Relaxed surfaces of SnS (Pnma)

Miller indices refer to the conventional cell with roughly a = 11.2 Å, b = 4.0 Å, c = 4.3 Å. A slab's termination, or an adsorbate's site, needn't be the most stable one. Unless it was free, the lattice is the bulk crystal's, which may come from another functional.

A (100) slab (8 S and 8 Sn atoms), relaxed in r2SCAN+rVV10 with the first 8 atoms held:
16
Lattice="3.956 0 0 0 4.4445 0 0 0 33.9819" pbc="T T F"
Sn 0.989 0.573 12.728
S 2.967 2.291 13.078
S 0.989 0.068 15.316
Sn 2.967 2.795 15.666
Sn 0.989 1.649 18.316
S 2.967 4.376 18.666
S 0.989 2.154 20.904
Sn 2.967 3.871 21.254
Sn 0.989 1.702 7.158
S 2.967 4.41 7.507
S 0.989 2.184 9.709
Sn 2.967 3.918 10.066
Sn 0.989 0.527 23.916
S 2.967 2.26 24.273
S 0.989 0.035 26.474
Sn 2.967 2.742 26.824
